Relaxed structures from a DFT study of a free-standing 1.76 nm thick (11-20) film of Ru (P63/mmc); 13 atomic layers

They can include metastable forms, forms that only their symmetry keeps from distorting, and reference structures, such as a clean host or a free molecule. Many lattices were held, and may come from another functional.

A film (26 Ru atoms), relaxed in PBEsol:
26
Lattice="4.2646 0 0 0 4.6915 0 0 0 31.3" pbc="T T F"
Ru 3.198 0.75 7.697
Ru 1.066 3.941 7.697
Ru 1.066 1.609 8.938
Ru 3.198 3.083 8.938
Ru 3.198 0.779 10.27
Ru 1.066 3.913 10.27
Ru 1.066 1.568 11.628
Ru 3.198 3.124 11.628
Ru 3.198 0.78 12.969
Ru 1.066 3.912 12.969
Ru 1.066 1.562 14.308
Ru 3.198 3.13 14.308
Ru 3.198 0.78 15.65
Ru 1.066 3.911 15.65
Ru 1.066 1.562 16.992
Ru 3.198 3.13 16.992
Ru 3.198 0.78 18.331
Ru 1.066 3.912 18.331
Ru 1.066 1.568 19.672
Ru 3.198 3.124 19.672
Ru 3.198 0.779 21.03
Ru 1.066 3.913 21.03
Ru 1.066 1.609 22.362
Ru 3.198 3.083 22.362
Ru 3.198 0.75 23.603
Ru 1.066 3.941 23.603

A film (26 Ru atoms), relaxed in r2SCAN:
26
Lattice="4.2646 0 0 0 4.6915 0 0 0 31.3" pbc="T T F"
Ru 3.198 0.761 7.616
Ru 1.066 3.93 7.616
Ru 1.066 1.609 8.874
Ru 3.198 3.082 8.874
Ru 3.198 0.781 10.217
Ru 1.066 3.911 10.217
Ru 1.066 1.565 11.589
Ru 3.198 3.126 11.589
Ru 3.198 0.78 12.943
Ru 1.066 3.912 12.943
Ru 1.066 1.56 14.292
Ru 3.198 3.131 14.292
Ru 3.198 0.78 15.65
Ru 1.066 3.911 15.65
Ru 1.066 1.56 17.008
Ru 3.198 3.131 17.008
Ru 3.198 0.78 18.357
Ru 1.066 3.912 18.357
Ru 1.066 1.565 19.711
Ru 3.198 3.126 19.711
Ru 3.198 0.781 21.083
Ru 1.066 3.911 21.083
Ru 1.066 1.609 22.426
Ru 3.198 3.082 22.426
Ru 3.198 0.761 23.684
Ru 1.066 3.93 23.684

A film (26 Ru atoms, net moment 4.1 μB), relaxed in r2SCAN:
26
Lattice="4.2646 0 0 0 4.6915 0 0 0 31.3" pbc="T T F"
Ru 3.198 0.772 7.617
Ru 1.066 3.92 7.617
Ru 1.066 1.601 8.875
Ru 3.198 3.091 8.875
Ru 3.198 0.781 10.216
Ru 1.066 3.91 10.216
Ru 1.066 1.568 11.589
Ru 3.198 3.124 11.589
Ru 3.198 0.781 12.943
Ru 1.066 3.91 12.943
Ru 1.066 1.562 14.291
Ru 3.198 3.13 14.291
Ru 3.198 0.78 15.65
Ru 1.066 3.911 15.65
Ru 1.066 1.562 17.009
Ru 3.198 3.13 17.009
Ru 3.198 0.781 18.357
Ru 1.066 3.91 18.357
Ru 1.066 1.568 19.711
Ru 3.198 3.124 19.711
Ru 3.198 0.781 21.084
Ru 1.066 3.91 21.084
Ru 1.066 1.601 22.425
Ru 3.198 3.091 22.425
Ru 3.198 0.772 23.683
Ru 1.066 3.92 23.683
